Relaxed crystal structures

Rb4Ag12Al8Cl (Imm2), no spin, relaxed in r2SCAN:
{"group": "Imm2", "cell": {"a": 10.976, "b": 11.952, "c": 8.841}, "sites": [["Rb", "2a", 0, 0, 0.185], ["Rb", "2b", 0, 0.5, 0.6605], ["Rb", "4c", 0.2734, 0, 0.8466], ["Ag", "2a", 0, 0, 0.5499], ["Ag", "2b", 0, 0.5, 0.0462], ["Ag", "4c", 0.2484, 0, 0.4505], ["Ag", "4d", 0, 0.2257, 0.7528], ["Ag", "4d", 0, 0.2794, 0.2504], ["Ag", "8e", 0.25, 0.2222, 0.2274], ["Al", "8e", 0.1263, 0.308, -0.01], ["Al", "8e", 0.3749, 0.3037, -0.0108], ["Cl", "2a", 0, 0, 0.8563]]}

RbAg3Al2 (Cmcm), relaxed in BEEF-vdW:
{"group": "Cmcm", "cell": {"a": 11.846, "b": 8.832, "c": 5.593}, "sites": [["Rb", "4c", 0, 0.1524, 0.25], ["Ag", "4c", 0, 0.5613, 0.25], ["Ag", "8g", 0.2105, 0.7693, 0.25], ["Al", "8e", 0.3034, 0, 0]]}
